Relaxed structures from a DFT study of Al on W's site paired with one W vacancy in Al5W (P6322)

They can include metastable forms and reference structures, such as a clean host or a free molecule. Learned potentials proposed many of the starting structures, and made any amorphous part.

A periodic cell (Al181W34), relaxed in r2SCAN:
215
Lattice="7.3038 -12.6506 0 -7.3038 -12.6506 0 0 0 -17.6674" pbc="T T T"
Al -1.606 -22.512 -17.662
Al -1.601 -19.667 -17.657
Al -4.036 -18.274 -17.658
Al 0.843 -18.302 -17.665
Al -1.635 -16.871 -17.65
Al 3.239 -16.882 -17.665
Al -4.047 -15.447 -17.651
Al -1.586 -14.06 -17.656
Al 5.655 -12.654 -17.661
Al -6.487 -11.237 -17.665
Al 3.225 -11.223 -17.664
Al 0.847 -7.009 -17.666
Al 0.808 -1.434 -17.662
Al 0.831 -15.45 -17.649
Al 3.268 -14.104 -17.649
Al -4.112 -12.663 -17.64
Al 3.25 -8.417 -17.631
W 0.007 -22.494 -15.46
Al 0.009 -19.687 -15.459
W -2.432 -18.278 -15.455
W 2.443 -18.285 -15.468
Al 0.005 -16.88 -15.456
Al -2.429 -15.462 -15.457
Al 2.441 -15.473 -15.455
W -4.87 -14.06 -15.456
W 4.868 -14.061 -15.462
Al 2.427 -12.658 -15.454
Al 7.299 -12.654 -15.462
Al -2.432 -12.645 -15.451
Al 0.005 -11.251 -15.498
Al -4.871 -11.248 -15.453
Al 4.866 -11.245 -15.459
Al 0.012 -8.451 -15.464
Al -4.86 -8.441 -15.463
Al -2.422 -7.052 -15.475
W 0.005 -5.636 -15.466
Al -2.428 -4.234 -15.467
Al 2.433 -4.218 -15.46
Al 0.001 -2.818 -15.462
Al -2.424 -21.089 -15.445
W 0.007 -14.076 -15.439
W -2.445 -9.846 -15.44
W 2.45 -9.832 -15.44
Al 2.437 -7.026 -15.446
Al 1.608 -22.513 -13.258
Al 1.615 -19.663 -13.258
Al -3.228 -16.871 -13.257
Al 1.651 -16.873 -13.261
Al -0.823 -15.45 -13.26
Al 4.05 -15.444 -13.262
Al -3.259 -14.076 -13.263
Al 1.615 -14.078 -13.258
Al -5.668 -12.653 -13.257
Al -0.786 -12.651 -13.271
Al 4.077 -12.648 -13.26
Al -3.259 -11.227 -13.254
Al 1.615 -11.224 -13.267
Al 6.476 -11.228 -13.254
Al -0.821 -9.86 -13.266
Al -3.222 -8.435 -13.254
Al 1.64 -8.434 -13.251
Al -0.824 -7.016 -13.268
Al -3.249 -5.647 -13.268
Al 1.613 -5.644 -13.257
Al -0.788 -4.217 -13.263
Al 1.609 -2.795 -13.256
Al -0.825 -1.429 -13.258
Al -0.792 -21.087 -13.248
Al -0.827 -18.298 -13.249
Al 4.048 -9.855 -13.245
Al 4.046 -7.012 -13.247
Al 2.429 -21.089 -11.075
Al 2.441 -18.277 -11.06
Al 0.002 -16.876 -11.074
Al 4.866 -16.853 -11.071
W -2.449 -15.467 -11.065
W 2.439 -15.463 -11.061
Al -4.879 -14.05 -11.058
Al -2.433 -12.655 -11.091
Al 2.434 -12.639 -11.079
Al 7.288 -12.649 -11.052
W -4.886 -11.247 -11.06
W 0.005 -11.24 -11.095
Al -0.007 -8.424 -11.074
W -2.431 -7.015 -11.054
Al 0.003 -5.611 -11.065
Al 2.433 -4.219 -11.057
Al -0.012 -22.49 -11.048
W -0.003 -19.684 -11.048
Al -2.437 -18.271 -11.042
Al -0.001 -14.064 -11.049
Al 4.857 -14.047 -11.045
W 4.859 -11.241 -11.037
Al -2.433 -9.848 -11.026
Al 2.426 -9.832 -11.044
Al 4.86 -8.43 -11.043
W 2.428 -7.023 -11.038
W -0.005 -2.802 -11.041
Al 0.831 -18.316 -8.859
Al 3.229 -16.871 -8.86
Al 0.836 -15.457 -8.868
Al -4.066 -15.439 -8.863
Al -1.604 -14.112 -8.888
Al -4.084 -12.633 -8.854
Al 0.773 -12.647 -8.902
Al -1.58 -11.276 -8.862
Al -4.06 -9.88 -8.866
Al -1.662 -8.407 -8.861
Al 0.827 -6.963 -8.851
Al -1.609 -5.589 -8.874
Al 0.803 -23.877 -8.848
Al 0.769 -21.09 -8.85
Al -1.625 -19.649 -8.838
Al -4.045 -18.277 -8.832
Al -1.626 -16.852 -8.843
Al 5.676 -15.42 -8.834
Al -6.49 -14.051 -8.837
Al 3.205 -14.056 -8.828
Al 5.635 -12.633 -8.828
Al 3.241 -11.192 -8.83
Al 0.772 -9.852 -8.842
Al 5.684 -9.844 -8.834
Al 3.21 -8.426 -8.823
Al -4.048 -7.022 -8.848
Al 0.796 -4.182 -8.841
Al -2.47 -6.898 -6.667
W -0.009 -5.578 -6.66
W 0.02 -22.485 -6.626
Al 2.382 -21.019 -6.611
Al -0.019 -19.683 -6.623
W -2.434 -18.264 -6.61
W 2.4 -18.238 -6.632
Al -0.011 -16.947 -6.625
Al 4.861 -16.817 -6.63
Al -2.495 -15.506 -6.626
Al 2.458 -15.468 -6.622
W -4.858 -14.054 -6.638
Al -0.03 -14.065 -6.613
W 4.824 -14.026 -6.62
Al -2.489 -12.701 -6.629
Al 2.455 -12.579 -6.59
Al 7.3 -12.645 -6.62
Al -4.882 -11.273 -6.612
Al -0.022 -11.22 -6.602
Al 4.869 -11.221 -6.619
Al -2.456 -9.799 -6.611
W 2.38 -9.832 -6.6
Al 4.862 -8.433 -6.618
Al 0.026 -8.337 -6.624
Al 2.427 -7.017 -6.615
Al 2.421 -4.214 -6.629
Al -0.004 -2.786 -6.63
W -0.786 -9.707 -4.473
Al -0.846 -6.998 -4.497
Al -0.788 -23.873 -4.414
Al -0.768 -21.102 -4.406
Al 1.597 -19.611 -4.397
Al -0.839 -18.304 -4.381
Al 4.027 -18.26 -4.416
Al -3.254 -16.905 -4.381
Al 1.604 -16.8 -4.406
Al -0.874 -15.443 -4.376
Al 4.035 -15.419 -4.394
Al -3.228 -14.09 -4.401
Al -5.628 -12.669 -4.401
Al 4.12 -12.633 -4.398
Al -3.179 -11.189 -4.359
Al -5.621 -9.859 -4.429
Al 4.036 -9.864 -4.41
Al -3.2 -8.395 -4.447
Al 4.05 -7.03 -4.4
Al 1.604 -5.649 -4.418
Al -0.8 -4.208 -4.433
Al 1.616 -2.804 -4.426
Al -0.814 -1.414 -4.423
Al 1.552 -14 -4.331
Al -0.849 -12.466 -4.303
Al 1.522 -11.174 -4.304
Al 1.648 -8.459 -4.347
Al -2.388 -9.873 -2.252
Al 0.027 -22.498 -2.208
Al -2.398 -21.083 -2.194
W 0.017 -19.691 -2.195
Al -2.426 -18.286 -2.188
Al 2.445 -18.272 -2.207
Al 0.003 -16.882 -2.177
W -2.453 -15.509 -2.173
W 2.446 -15.465 -2.184
Al -4.88 -14.088 -2.197
Al -0.039 -14.103 -2.204
Al 4.883 -14.064 -2.196
Al -7.297 -12.656 -2.2
Al 2.483 -12.671 -2.164
W -4.866 -11.271 -2.189
W 4.891 -11.256 -2.203
Al 2.534 -9.801 -2.165
Al -4.837 -8.457 -2.206
Al 0.05 -8.425 -2.23
W -2.399 -7.056 -2.244
W 2.464 -7.017 -2.183
Al 0.011 -5.646 -2.223
Al -2.429 -4.23 -2.2
Al 2.428 -4.228 -2.191
W -0.004 -2.826 -2.221
Al -2.503 -12.725 -2.142
Al 0.809 -21.099 -0.003
Al 0.756 -12.653 -0.015
Al -1.582 -11.219 -0.006
Al -4.024 -9.878 0.001
Al 0.848 -9.908 -0.015
Al -1.61 -8.508 -0.029
Al -4.021 -7.032 -0.015
Al -1.6 -5.674 -0.009
Al 0.792 -4.228 0
Al -1.606 -2.814 0.002
